Relaxed point defects in Bi14Te13S8 (R-3)

Each is one defect in a periodic cell, named by the atoms that it adds and removes. Nearby atoms may have rearranged, and its site needn't be the most stable one. Unless it was free, the lattice is the bulk crystal's, which may come from another functional.

One interstitial H atom (Bi28HS16Te26, charge +1), relaxed in r2SCAN+rVV10:
71
Lattice="-11.2051 0 0 -5.6026 -9.7039 0 -5.6026 -3.2346 20.4548" pbc="T T T"
S -4.742 -5.537 0.028
S -8.029 -2.822 0.017
S -4.03 -1.344 0.02
Te 0 -0.001 -0.001
Bi -10.41 -8.692 1.716
Bi -13.523 -6.047 1.709
Bi -9.676 -4.674 1.7
Bi -5.601 -3.235 1.789
Bi -6.397 -7.298 1.869
Bi -1.687 -1.897 1.866
Bi -8.716 -0.51 1.871
S -11.212 -6.456 3.101
Te -8.019 -9.181 3.576
Te -15.17 -7.86 3.58
Te -7.323 -4.971 3.589
Te -3.246 -3.821 3.598
Te -10.447 -2.33 3.573
Te -6.272 -0.875 3.604
H -16.789 -9.731 5.876
Te -12.8 -8.333 6.627
Te -8.797 -6.937 6.627
Te -4.924 -5.585 6.588
Te -12.003 -4.17 6.629
Te -7.951 -2.656 6.597
Te -3.898 -1.499 6.602
S -16.797 -9.731 7.232
Bi -10.347 -8.849 8.338
Bi -13.706 -6.024 8.341
Bi -9.573 -4.53 8.345
Bi -5.605 -3.241 8.392
Bi -14.27 -10.16 8.564
Bi -6.472 -7.288 8.555
Bi -12.875 -1.969 8.566
S -12.069 -10.627 10.17
S -8.016 -9.296 10.227
S -15.246 -7.816 10.235
Te -11.206 -6.471 10.221
S -7.174 -5.146 10.17
S -14.37 -3.651 10.179
S -10.345 -2.287 10.24
Bi -9.65 -11.128 11.974
Bi -16.808 -9.705 11.976
Bi -16.012 -5.492 11.999
Bi -7.951 -2.797 11.982
Bi -12.899 -8.342 12.107
Bi -8.733 -7.002 12.107
Bi -11.97 -4.073 12.111
S -5.613 -3.22 13.324
Te -18.518 -11.439 13.821
Te -14.463 -10.286 13.828
Te -10.454 -8.804 13.813
Te -17.485 -7.358 13.842
Te -13.613 -5.941 13.824
Te -9.556 -4.634 13.822
Te -16.139 -12.068 16.844
Te -19.167 -9.118 16.849
Te -11.963 -10.612 16.881
Te -15.084 -7.969 16.856
Te -7.24 -5.079 16.875
Te -14.393 -3.755 16.878
S -11.199 -6.483 17.352
Bi -13.695 -12.435 18.58
Bi -20.728 -11.039 18.586
Bi -16.008 -5.639 18.58
Bi -16.811 -9.704 18.654
Bi -12.727 -8.276 18.745
Bi -8.882 -6.883 18.738
Bi -12.012 -4.248 18.73
S -18.371 -11.596 20.44
S -14.386 -10.11 20.444
S -17.674 -7.41 20.432

One interstitial H atom (Bi28HS16Te26, charge -1), loosely relaxed in r2SCAN+rVV10:
71
Lattice="-11.2051 0 0 -5.6026 -9.7039 0 -5.6026 -3.2346 20.4548" pbc="T T T"
Te -5.639 -9.698 0.004
S -4.756 -5.53 0.048
S -8.049 -2.827 0.025
S -4.058 -1.351 0.026
Bi -10.422 -8.698 1.721
Bi -13.553 -6.052 1.73
Bi -9.68 -4.667 1.713
Bi -5.619 -3.232 1.814
Bi -6.413 -7.293 1.893
Bi -1.698 -1.901 1.884
Bi -8.741 -0.492 1.854
S -11.223 -6.466 3.094
Te -8.05 -9.179 3.585
Te -15.177 -7.849 3.597
Te -7.344 -4.968 3.626
Te -3.263 -3.818 3.629
Te -10.437 -2.343 3.561
Te -6.338 -0.859 3.595
H -12.472 -1.555 5.581
Te -11.888 -4.562 6.511
Te -4.23 -1.507 6.562
Te -8.704 -7.039 6.747
Te -4.936 -5.531 6.703
Te -8.026 -2.65 6.72
Te -12.831 -8.368 6.786
S -16.449 -9.34 7.075
Bi -12.592 -1.781 7.406
Bi -13.709 -5.985 8.44
Bi -10.351 -8.902 8.456
Bi -9.533 -4.598 8.453
Bi -14.442 -10.104 8.648
Bi -6.353 -7.45 8.615
Bi -5.633 -3.238 8.571
S -12.01 -10.629 10.295
S -7.996 -9.264 10.317
Te -11.217 -6.517 10.292
S -7.22 -5.107 10.282
S -14.455 -3.705 10.278
S -10.3 -2.368 10.333
S -15.21 -7.814 10.366
Bi -9.651 -11.159 11.961
Bi -16.842 -9.722 12.03
Bi -15.975 -5.403 12.027
Bi -7.98 -2.823 12.009
Bi -8.689 -7.051 12.118
Bi -11.983 -4.048 12.077
Bi -12.893 -8.382 12.205
S -5.577 -3.201 13.404
Te -9.592 -4.644 13.829
Te -18.507 -11.477 13.855
Te -14.485 -10.294 13.894
Te -10.429 -8.83 13.858
Te -17.5 -7.389 13.886
Te -13.598 -5.932 13.853
Te -16.156 -12.065 16.853
Te -11.98 -10.614 16.889
Te -19.182 -9.128 16.862
Te -15.105 -7.964 16.874
Te -7.259 -5.082 16.872
Te -14.424 -3.754 16.885
S -11.217 -6.487 17.363
Bi -13.714 -12.435 18.581
Bi -20.744 -11.041 18.593
Bi -16.037 -5.64 18.592
Bi -16.826 -9.707 18.666
Bi -8.891 -6.889 18.746
Bi -12.029 -4.243 18.73
Bi -12.752 -8.28 18.754
S -18.397 -11.599 20.439
S -14.389 -10.121 20.444
S -17.691 -7.4 20.432

One interstitial H atom (Bi28HS16Te26, atomic moments summing to 0.6 μB), loosely relaxed in r2SCAN+rVV10:
71
Lattice="-11.2051 0 0 -5.6026 -9.7039 0 -5.6026 -3.2346 20.4548" pbc="T T T"
S -4.764 -5.53 0.045
S -8.047 -2.823 0.021
S -4.056 -1.359 0.032
Te -0.032 -0.001 0.008
Bi -10.423 -8.697 1.725
Bi -13.551 -6.054 1.719
Bi -9.682 -4.672 1.71
Bi -5.624 -3.239 1.814
Bi -6.412 -7.293 1.9
Bi -1.702 -1.904 1.891
Bi -8.747 -0.493 1.869
S -11.229 -6.466 3.093
Te -8.054 -9.178 3.583
Te -15.171 -7.85 3.601
Te -7.348 -4.977 3.628
Te -3.267 -3.829 3.628
Te -10.435 -2.346 3.562
Te -6.331 -0.87 3.617
H -12.468 -1.561 5.551
Te -11.887 -4.563 6.514
Te -4.252 -1.483 6.524
Te -4.926 -5.544 6.698
Te -8.041 -2.644 6.715
Te -12.824 -8.349 6.786
Te -8.702 -7.028 6.753
S -16.455 -9.349 7.07
Bi -12.606 -1.775 7.351
Bi -10.349 -8.894 8.455
Bi -13.72 -5.978 8.457
Bi -9.526 -4.595 8.455
Bi -6.361 -7.46 8.624
Bi -5.639 -3.243 8.553
Bi -14.436 -10.114 8.653
S -12.005 -10.63 10.289
S -7.987 -9.25 10.313
Te -11.21 -6.515 10.291
S -7.213 -5.101 10.27
S -14.474 -3.713 10.273
S -10.291 -2.36 10.327
S -15.208 -7.821 10.367
Bi -9.648 -11.161 11.964
Bi -15.976 -5.398 12.041
Bi -7.98 -2.814 12.016
Bi -16.839 -9.71 12.053
Bi -8.686 -7.051 12.125
Bi -11.973 -4.043 12.095
Bi -12.885 -8.378 12.212
S -5.568 -3.193 13.407
Te -9.594 -4.642 13.837
Te -18.508 -11.478 13.871
Te -14.482 -10.286 13.906
Te -10.419 -8.836 13.866
Te -17.504 -7.39 13.904
Te -13.593 -5.933 13.858
Te -16.152 -12.068 16.847
Te -11.981 -10.614 16.884
Te -19.184 -9.129 16.861
Te -15.104 -7.96 16.867
Te -7.266 -5.079 16.871
Te -14.418 -3.757 16.881
S -11.215 -6.486 17.361
Bi -13.711 -12.435 18.58
Bi -20.745 -11.048 18.587
Bi -16.042 -5.643 18.583
Bi -16.824 -9.712 18.656
Bi -12.031 -4.248 18.732
Bi -12.749 -8.277 18.751
Bi -8.894 -6.888 18.751
S -18.4 -11.596 20.434
S -14.391 -10.128 20.45
S -17.688 -7.4 20.432

Pb in place of one Bi atom (Bi27PbS16Te26, charge +1), loosely relaxed in r2SCAN+rVV10:
70
Lattice="-11.2051 0 0 -5.6026 -9.7039 0 -5.6026 -3.2346 20.4548" pbc="T T T"
S -7.988 -2.773 0.008
S -12.612 -8.405 0.084
S -12.227 -4.24 0.061
Bi -10.497 -8.644 1.615
Pb -6.475 -7.138 1.599
Bi -13.522 -5.893 1.635
Bi -9.602 -4.704 1.659
Bi -5.609 -3.193 1.84
Bi -1.61 -1.859 1.966
Bi -8.808 -0.587 1.968
S -11.218 -6.423 3.026
Te -7.339 -4.944 3.592
Te -3.248 -3.838 3.646
Te -10.401 -2.536 3.576
Te -6.231 -0.802 3.625
Te -7.28 -9.187 3.915
Te -15.796 -8.288 3.896
Te -12.872 -8.3 6.637
Te -8.8 -6.982 6.643
Te -4.942 -5.583 6.622
Te -7.955 -2.63 6.635
Te -3.864 -1.491 6.629
Te -11.967 -4.14 6.672
S -16.79 -9.742 7.222
Bi -10.412 -8.869 8.346
Bi -13.708 -5.96 8.365
Bi -9.517 -4.559 8.364
Bi -5.603 -3.227 8.439
Bi -14.456 -10.118 8.55
Bi -6.419 -7.469 8.519
Bi -12.743 -1.823 8.556
S -12.048 -10.632 10.214
S -8.04 -9.285 10.243
Te -11.208 -6.468 10.225
S -7.168 -5.111 10.206
S -14.391 -3.656 10.23
S -15.244 -7.802 10.259
S -10.338 -2.31 10.268
Bi -9.688 -11.132 11.944
Bi -7.924 -2.823 11.945
Bi -16.802 -9.701 12.029
Bi -15.999 -5.454 11.958
Bi -12.891 -8.365 12.089
Bi -8.717 -6.977 12.095
Bi -12 -4.061 12.102
S -5.61 -3.217 13.338
Te -18.53 -11.439 13.824
Te -14.441 -10.291 13.83
Te -10.453 -8.787 13.789
Te -17.485 -7.345 13.834
Te -13.614 -5.945 13.803
Te -9.563 -4.629 13.803
Te -16.101 -12.084 16.796
Te -19.212 -9.103 16.784
Te -15.074 -7.949 16.77
Te -7.206 -5.067 16.816
Te -14.366 -3.73 16.849
Te -11.943 -10.611 16.856
S -11.218 -6.459 17.29
Bi -20.759 -10.995 18.531
Bi -16.781 -9.701 18.516
Bi -15.975 -5.581 18.499
Bi -13.697 -12.47 18.569
Bi -12.752 -8.242 18.662
Bi -8.904 -6.863 18.668
Bi -11.969 -4.256 18.727
S -14.457 -10.113 20.28
S -10.305 -8.696 20.41
S -9.611 -4.543 20.441
Te -16.776 -3.301 20.446

Pb in place of one Bi atom (Bi55PbS32Te52, charge -1), relaxed in r2SCAN+rVV10:
140
Lattice="-11.2051 -6.4693 10.2274 0 12.9386 10.2274 -11.2051 6.4693 -10.2274" pbc="T T T"
Te -11.205 6.465 -10.223
Te -11.974 2.332 -3.585
Te -7.971 3.839 -3.614
Te -15.093 4.982 -3.614
Te -7.238 7.864 -3.586
Te -14.396 9.198 -3.584
Te -10.541 10.577 -3.615
S -11.205 6.466 -3.095
Bi -9.528 1.908 -1.867
Bi -15.996 7.296 -1.866
Bi -8.094 10.202 -1.866
Bi -16.807 3.242 -1.802
Bi -5.612 3.232 -1.805
Bi -11.2 12.932 -1.802
Bi -12.732 4.66 -1.711
Bi -8.879 6.055 -1.708
Bi -12.011 8.691 -1.711
S -18.379 1.34 -0.023
S -7.162 1.321 -0.031
S -14.396 2.827 -0.016
S -3.181 2.818 -0.022
S -10.317 4.096 -0.034
S -17.686 5.537 -0.03
S -6.463 5.524 -0.021
S -13.704 6.887 -0.037
S -9.591 8.417 -0.034
Te -5.599 9.703 0.001
S -12.762 11.047 -0.018
S -8.771 12.541 -0.027
S -12.061 15.24 -0.023
Bi -16.005 1.008 1.727
Bi -4.805 1.008 1.719
Bi -19.135 3.651 1.718
Bi -7.944 3.674 1.747
Bi -4.078 5.038 1.726
Bi -13.534 13.351 1.724
Bi -9.677 14.737 1.719
Bi -15.254 5.035 1.751
Pb -11.205 6.465 1.792
Bi -10.419 10.688 1.75
Bi -19.926 -0.512 1.88
Bi -8.725 -0.497 1.872
Bi -12.023 2.427 1.899
Bi -0.805 2.401 1.878
Bi -18.475 7.798 1.874
Bi -7.299 7.777 1.896
Bi -14.296 9.193 1.9
Bi -6.416 12.095 1.873
Bi -12.888 17.504 1.879
S -16.824 3.229 3.107
S -5.596 3.224 3.105
S -11.205 12.947 3.105
Te -17.477 -0.886 3.618
Te -6.279 -0.878 3.618
Te -13.616 0.496 3.582
Te -2.414 0.502 3.586
Te -20.776 1.834 3.585
Te -9.58 1.84 3.591
Te -1.708 4.716 3.618
Te -20.038 5.871 3.615
Te -16.033 7.37 3.594
Te -4.832 7.37 3.583
Te -8.015 10.193 3.592
Te -15.181 11.541 3.583
Te -7.314 14.41 3.617
Te -14.446 15.572 3.616
Te -10.441 17.067 3.586
Te -12.967 4.673 3.655
Te -8.774 5.844 3.654
Te -11.886 8.886 3.656
Te -11.973 -4.136 6.645
Te -7.969 -2.638 6.613
Te -15.105 -1.487 6.616
Te -7.256 1.398 6.631
Te -14.402 2.719 6.644
Te -10.542 4.111 6.603
Te -17.565 5.581 6.631
Te -6.357 5.565 6.644
Te -13.57 7.072 6.605
Te -2.363 7.06 6.619
Te -20.702 8.219 6.611
Te -9.492 8.215 6.603
Te -12.843 11.112 6.644
Te -1.635 11.098 6.645
Te -19.997 12.433 6.645
Te -8.785 12.417 6.63
Te -16.137 13.824 6.616
Te -4.932 13.818 6.609
S -11.214 -0.001 7.121
S -16.799 9.709 7.121
S -5.596 9.691 7.121
Bi -8.082 3.732 8.346
Bi -15.137 5.131 8.345
Bi -10.398 10.543 8.344
Bi -9.525 -4.568 8.355
Bi -16.007 0.831 8.355
Bi -3.924 5.13 8.358
Bi -11.206 6.469 8.41
Bi -21.604 10.53 8.355
Bi -13.688 13.445 8.357
Bi -2.489 13.442 8.355
Bi -12.735 -1.804 8.507
Bi -8.871 -0.411 8.502
Bi -12.011 2.228 8.5
Bi -18.333 7.886 8.5
Bi -7.133 7.892 8.499
Bi -14.474 9.286 8.501
Bi -3.276 9.282 8.509
Bi -17.607 11.928 8.508
Bi -6.415 11.93 8.501
Te -5.606 3.234 10.229
S -12.766 4.578 10.201
S -8.79 6.059 10.204
S -12.063 8.762 10.201
S -19.224 10.118 10.249
S -8.023 10.11 10.25
Te -11.207 12.934 10.228
S -10.356 -2.302 10.252
S -13.622 0.405 10.254
S -9.641 1.891 10.253
S -15.949 7.402 10.252
S -4.744 7.405 10.257
S -15.247 11.593 10.257
S -4.034 11.587 10.251
Bi -10.401 4.24 11.946
Bi -13.537 6.882 11.945
Bi -9.679 8.274 11.948
Bi -11.201 -0.002 12.036
Bi -16.809 9.693 12.035
Bi -5.607 9.704 12.036
Bi -14.325 2.725 12.1
Bi -6.408 5.635 12.1
Bi -12.886 11.038 12.099
S -11.209 6.467 13.332
Te -11.876 2.355 13.844
Te -8.011 3.735 13.81
Te -15.177 5.066 13.81
Te -7.315 7.948 13.842
Te -14.439 9.102 13.84
Te -10.44 10.606 13.81

Pb in place of one Bi atom (Bi55PbS32Te52, atomic moments summing to 0.6 μB), relaxed in r2SCAN+rVV10:
140
Lattice="-11.2051 -6.4693 10.2274 0 12.9386 10.2274 -11.2051 6.4693 -10.2274" pbc="T T T"
Te -11.971 2.329 -3.582
Te -7.968 3.833 -3.61
Te -15.094 4.979 -3.608
Te -7.235 7.865 -3.582
Te -14.395 9.194 -3.583
Te -10.533 10.577 -3.608
S -11.204 6.463 -3.09
Bi -9.524 1.903 -1.875
Bi -15.99 7.285 -1.871
Bi -8.089 10.194 -1.87
Bi -16.805 3.234 -1.801
Bi -5.608 3.23 -1.808
Bi -11.199 12.926 -1.801
Bi -12.727 4.653 -1.707
Bi -8.879 6.051 -1.704
Bi -12.013 8.684 -1.71
Te -11.2 -0.002 0.004
S -18.373 1.335 -0.014
S -7.165 1.341 -0.021
S -14.389 2.814 -0.012
S -3.179 2.818 -0.014
S -10.322 4.119 -0.016
S -17.659 5.524 -0.019
S -6.45 5.529 -0.018
S -13.659 6.876 -0.015
S -9.601 8.38 -0.013
Te -16.792 9.689 0.009
Te -5.606 9.695 0.007
S -12.772 11.04 -0.012
S -8.789 12.518 -0.011
S -12.059 15.229 -0.016
Te -11.202 19.4 0.008
Bi -16.002 0.997 1.734
Bi -4.796 0.998 1.726
Bi -19.131 3.644 1.727
Bi -7.927 3.659 1.745
Bi -4.068 5.032 1.733
Bi -13.53 13.346 1.729
Bi -9.672 14.737 1.733
Bi -15.262 5.024 1.752
Pb -11.198 6.46 1.822
Bi -10.41 10.697 1.759
Bi -19.928 -0.515 1.89
Bi -8.719 -0.509 1.883
Bi -12.005 2.411 1.896
Bi -0.8 2.394 1.887
Bi -18.478 7.792 1.889
Bi -7.289 7.789 1.897
Bi -14.309 9.182 1.906
Bi -6.408 12.096 1.89
Bi -12.88 17.5 1.887
S -16.812 3.221 3.114
S -5.587 3.218 3.111
S -11.2 12.934 3.116
Te -17.474 -0.89 3.626
Te -6.268 -0.887 3.623
Te -13.609 0.491 3.591
Te -2.411 0.492 3.592
Te -20.769 1.83 3.594
Te -9.565 1.833 3.594
Te -1.701 4.704 3.626
Te -20.03 5.859 3.629
Te -16.033 7.349 3.605
Te -4.826 7.357 3.595
Te -8.013 10.189 3.603
Te -15.173 11.533 3.593
Te -7.31 14.405 3.629
Te -14.437 15.561 3.622
Te -10.435 17.056 3.6
Te -12.937 4.664 3.653
Te -8.776 5.853 3.653
Te -11.887 8.854 3.66
Te -11.968 -4.139 6.647
Te -7.97 -2.64 6.619
Te -15.097 -1.483 6.614
Te -7.248 1.398 6.643
Te -14.391 2.73 6.645
Te -10.524 4.113 6.618
Te -17.563 5.579 6.642
Te -6.366 5.565 6.643
Te -13.572 7.057 6.618
Te -2.367 7.061 6.619
Te -20.7 8.217 6.621
Te -9.503 8.218 6.613
Te -1.633 11.098 6.648
Te -19.999 12.43 6.649
Te -8.788 12.415 6.638
Te -16.137 13.813 6.619
Te -4.927 13.814 6.615
Te -12.845 11.095 6.65
S -11.204 -0.007 7.13
S -16.807 9.699 7.134
S -5.596 9.695 7.129
Bi -16.006 0.823 8.349
Bi -9.522 -4.577 8.357
Bi -8.072 3.729 8.357
Bi -15.134 5.121 8.355
Bi -3.919 5.121 8.352
Bi -11.202 6.466 8.426
Bi -21.606 10.527 8.357
Bi -10.399 10.537 8.353
Bi -13.686 13.442 8.355
Bi -2.48 13.439 8.356
Bi -12.733 -1.815 8.509
Bi -8.869 -0.42 8.508
Bi -12.006 2.22 8.506
Bi -18.335 7.885 8.511
Bi -7.127 7.887 8.502
Bi -14.479 9.279 8.512
Bi -3.269 9.279 8.512
Bi -17.611 11.927 8.513
Bi -6.409 11.927 8.503
S -12.767 4.572 10.209
S -8.784 6.052 10.212
S -12.059 8.759 10.208
S -10.346 -2.305 10.257
S -13.615 0.403 10.256
S -9.632 1.885 10.259
S -15.949 7.392 10.262
S -4.744 7.398 10.259
S -19.225 10.105 10.256
S -8.02 10.107 10.251
S -15.241 11.582 10.261
S -4.032 11.583 10.253
Bi -11.196 -0.013 12.049
Bi -10.397 4.234 11.962
Bi -13.53 6.879 11.959
Bi -9.671 8.271 11.959
Bi -16.806 9.691 12.05
Bi -5.598 9.695 12.044
Bi -14.324 2.719 12.113
Bi -6.403 5.627 12.112
Bi -12.878 11.034 12.11
S -11.201 6.462 13.341
Te -8.008 3.724 13.822
Te -15.169 5.061 13.821
Te -7.306 7.935 13.849
Te -14.432 9.097 13.85
Te -10.432 10.593 13.822
Te -11.873 2.343 13.852

Sb in place of one Te atom (Bi28S16SbTe25, charge +1), relaxed in r2SCAN+rVV10:
70
Lattice="-11.2051 0 0 -5.6026 -9.7039 0 -5.6026 -3.2346 20.4548" pbc="T T T"
Bi -10.5 -8.679 1.618
Bi -9.764 -4.597 1.589
Bi -13.601 -6.023 1.659
Bi -6.535 -7.287 1.817
Bi -5.737 -3.173 1.773
Bi -1.789 -1.885 1.8
Bi -8.822 -0.469 1.832
S -11.352 -6.411 2.979
Te -8.154 -9.16 3.496
Te -15.246 -7.814 3.512
Te -7.462 -4.965 3.528
Te -3.327 -3.814 3.538
Te -10.541 -2.295 3.508
Te -6.366 -0.819 3.568
Te -12.744 -8.349 6.741
Te -4.791 -5.646 6.743
Te -7.806 -2.675 6.721
Te -3.75 -1.561 6.718
Te -8.604 -7.047 6.763
Te -11.833 -4.178 6.751
S -16.663 -9.731 7.254
Bi -10.248 -8.936 8.415
Bi -13.579 -6.016 8.426
Bi -9.368 -4.569 8.474
Bi -14.369 -10.147 8.635
Bi -6.291 -7.543 8.648
Bi -5.491 -3.281 8.55
Bi -12.612 -1.86 8.627
S -11.951 -10.684 10.315
S -7.975 -9.312 10.317
S -7.064 -5.137 10.321
S -14.214 -3.637 10.32
S -10.172 -2.408 10.311
S -15.067 -7.848 10.374
Te -10.985 -6.532 10.359
Bi -9.581 -11.192 11.997
Bi -7.813 -2.906 11.99
Bi -11.917 -4.038 12.139
Bi -12.833 -8.432 12.16
Bi -8.735 -7.039 12.246
Bi -16.72 -9.63 12.265
Bi -15.882 -5.533 12.251
S -5.496 -3.239 13.459
Te -18.449 -11.477 13.917
Te -14.354 -10.35 13.908
Te -10.392 -8.851 13.902
Te -13.424 -5.974 13.907
Te -9.502 -4.647 13.883
Sb -17.317 -7.361 14.21
Te -15.488 -7.879 16.443
Te -16.209 -12.04 16.772
Te -12.088 -10.57 16.811
Te -19.336 -9.108 16.763
Te -7.351 -4.981 16.818
Te -14.503 -3.722 16.765
S -11.276 -6.428 17.243
Bi -20.846 -11.061 18.493
Bi -16.988 -9.659 18.493
Bi -16.144 -5.603 18.458
Bi -13.814 -12.333 18.57
Bi -8.96 -6.799 18.636
Bi -12.12 -4.191 18.646
Bi -12.717 -8.201 18.687
S -18.462 -11.539 20.288
S -10.671 -8.685 20.278
S -17.795 -7.356 20.321
S -14.439 -10.06 20.368
S -13.69 -6.036 20.408
S -9.761 -4.554 20.397
Te -5.681 -3.244 20.381

Sb in place of one Te atom (Bi28S16SbTe25, atomic moments summing to 0.6 μB), relaxed in r2SCAN+rVV10:
70
Lattice="-11.2051 0 0 -5.6026 -9.7039 0 -5.6026 -3.2346 20.4548" pbc="T T T"
S -8.086 -2.806 0.001
S -4.118 -1.329 -0.001
Bi -10.492 -8.672 1.688
Bi -13.626 -6.02 1.687
Bi -9.757 -4.627 1.685
Bi -5.7 -3.203 1.795
Bi -6.494 -7.281 1.854
Bi -1.765 -1.868 1.859
Bi -8.803 -0.476 1.876
S -11.326 -6.424 3.045
Te -8.117 -9.161 3.558
Te -15.238 -7.826 3.564
Te -7.409 -4.963 3.589
Te -3.316 -3.814 3.582
Te -10.527 -2.298 3.565
Te -6.338 -0.832 3.599
Te -3.778 -1.534 6.647
Te -12.759 -8.337 6.68
Te -8.643 -7.025 6.7
Te -4.84 -5.626 6.667
Te -11.868 -4.177 6.687
Te -7.854 -2.664 6.662
S -16.691 -9.714 7.177
Bi -10.279 -8.906 8.364
Bi -13.581 -6.004 8.385
Bi -9.418 -4.568 8.419
Bi -5.509 -3.274 8.467
Bi -14.401 -10.137 8.562
Bi -6.306 -7.522 8.573
Bi -12.649 -1.845 8.562
S -7.989 -9.313 10.243
S -7.081 -5.106 10.237
S -14.253 -3.605 10.223
S -10.205 -2.411 10.234
S -11.987 -10.676 10.253
S -15.104 -7.841 10.298
Te -11.081 -6.51 10.272
Bi -9.598 -11.177 11.938
Bi -7.844 -2.87 11.936
Bi -12.825 -8.412 12.106
Bi -15.951 -5.531 12.147
Bi -11.932 -4.067 12.093
Bi -16.766 -9.625 12.172
Bi -8.672 -7.021 12.258
S -5.525 -3.231 13.385
Te -13.497 -5.987 13.85
Te -9.515 -4.63 13.847
Te -18.46 -11.479 13.855
Te -14.386 -10.308 13.863
Te -10.386 -8.847 13.859
Sb -17.431 -7.347 14.032
Te -16.194 -12.045 16.834
Te -19.256 -9.1 16.817
Te -15.238 -7.923 16.763
Te -14.484 -3.725 16.847
Te -12.062 -10.593 16.856
Te -7.319 -5.028 16.861
S -11.273 -6.447 17.311
Bi -13.787 -12.39 18.599
Bi -20.822 -11.025 18.559
Bi -16.912 -9.669 18.614
Bi -16.105 -5.617 18.556
Bi -12.799 -8.232 18.691
Bi -8.967 -6.846 18.708
Bi -12.104 -4.209 18.705
Te -11.267 -12.92 20.441
S -18.459 -11.576 20.385
S -14.433 -10.072 20.419
S -10.51 -8.717 20.412
S -17.758 -7.375 20.391

Sb in place of one Te atom (Bi56S32SbTe51, charge -1), relaxed in r2SCAN+rVV10:
140
Lattice="-11.2051 -6.4693 10.2274 0 12.9386 10.2274 -11.2051 6.4693 -10.2274" pbc="T T T"
Te -11.974 2.352 -3.587
Te -7.972 3.852 -3.615
Te -15.082 4.996 -3.595
Te -7.259 7.872 -3.56
Te -14.388 9.201 -3.568
Te -10.543 10.575 -3.592
S -11.208 6.477 -3.077
Bi -9.532 1.928 -1.867
Bi -15.994 7.306 -1.853
Bi -16.806 3.246 -1.805
Bi -5.611 3.24 -1.813
Bi -8.103 10.214 -1.84
Bi -11.198 12.928 -1.774
Bi -12.722 4.675 -1.686
Bi -8.891 6.055 -1.685
Bi -12.015 8.701 -1.68
S -8.726 12.598 -0.06
Te -0.003 0 0.002
S -18.378 1.347 -0.022
S -7.164 1.334 -0.027
S -14.396 2.825 -0.013
S -3.183 2.825 -0.019
S -10.306 4.073 -0.032
S -17.673 5.542 -0.018
S -6.459 5.531 -0.016
S -13.653 6.87 0.019
S -9.632 8.355 0.031
Te -5.6 9.701 0.007
S -12.777 11.074 -0.026
S -12.063 15.243 -0.015
Bi -16.01 1.008 1.722
Bi -4.805 1.012 1.721
Bi -19.141 3.651 1.724
Bi -7.947 3.656 1.717
Bi -15.278 5.046 1.731
Bi -4.074 5.043 1.727
Bi -13.535 13.352 1.731
Bi -9.68 14.726 1.72
Bi -10.473 10.634 1.843
Bi -19.927 -0.513 1.876
Bi -8.724 -0.505 1.871
Bi -12.005 2.416 1.87
Bi -0.806 2.405 1.878
Bi -11.249 6.567 1.945
Bi -18.48 7.808 1.877
Bi -7.286 7.805 1.882
Bi -6.425 12.109 1.869
Bi -12.891 17.51 1.88
Bi -14.262 9.184 1.995
S -16.817 3.232 3.106
S -5.606 3.237 3.103
S -11.213 12.946 3.125
Te -17.48 -0.883 3.619
Te -6.279 -0.874 3.618
Te -13.618 0.507 3.573
Te -2.418 0.508 3.586
Te -20.777 1.834 3.586
Te -9.576 1.834 3.584
Te -12.934 4.7 3.643
Te -1.705 4.718 3.621
Te -20.044 5.868 3.618
Te -8.833 5.866 3.629
Te -16.051 7.361 3.607
Te -4.832 7.369 3.589
Te -8.008 10.201 3.599
Te -15.179 11.552 3.605
Te -7.315 14.419 3.618
Te -14.448 15.582 3.621
Te -10.44 17.069 3.584
Sb -11.902 8.837 3.788
Te -11.973 -4.134 6.646
Te -7.971 -2.632 6.615
Te -15.1 -1.48 6.611
Te -7.235 1.401 6.645
Te -14.406 2.729 6.642
Te -10.541 4.111 6.602
Te -17.587 5.554 6.645
Te -6.358 5.571 6.641
Te -13.587 7.071 6.6
Te -2.354 7.067 6.634
Te -20.715 8.22 6.607
Te -9.497 8.216 6.597
Te -12.835 11.112 6.633
Te -1.641 11.104 6.649
Te -19.998 12.437 6.644
Te -8.783 12.415 6.636
Te -16.141 13.839 6.611
Te -4.933 13.822 6.608
S -11.204 -0.003 7.121
S -16.787 9.733 7.107
S -5.595 9.695 7.125
Bi -15.136 5.137 8.345
Bi -21.605 10.531 8.349
Bi -10.396 10.539 8.341
Bi -13.688 13.457 8.342
Bi -9.523 -4.571 8.357
Bi -16.012 0.832 8.35
Bi -8.059 3.741 8.367
Bi -3.913 5.132 8.373
Bi -11.204 6.46 8.402
Bi -2.492 13.447 8.359
Bi -12.734 -1.802 8.509
Bi -8.871 -0.409 8.503
Bi -12.002 2.234 8.495
Bi -18.354 7.884 8.502
Bi -7.131 7.893 8.497
Bi -14.488 9.293 8.496
Bi -3.273 9.284 8.512
Bi -17.605 11.925 8.5
Bi -6.416 11.934 8.499
S -9.652 1.894 10.246
Te -5.616 3.24 10.231
S -12.772 4.577 10.2
S -8.804 6.063 10.197
S -15.949 7.411 10.245
S -12.067 8.771 10.202
S -19.224 10.126 10.245
S -8.025 10.117 10.248
Te -11.207 12.937 10.222
S -10.352 -2.3 10.254
S -13.625 0.406 10.252
S -4.744 7.406 10.261
S -15.246 11.595 10.251
S -4.038 11.599 10.255
Bi -10.405 4.243 11.945
Bi -13.54 6.889 11.936
Bi -9.683 8.276 11.942
Bi -11.201 0 12.035
Bi -16.812 9.7 12.033
Bi -5.608 9.706 12.039
Bi -14.32 2.728 12.105
Bi -6.402 5.633 12.104
Bi -12.889 11.037 12.094
S -11.212 6.471 13.325
Te -11.875 2.354 13.845
Te -8.02 3.743 13.809
Te -15.175 5.074 13.804
Te -7.319 7.953 13.84
Te -14.442 9.1 13.837
Te -10.442 10.602 13.808
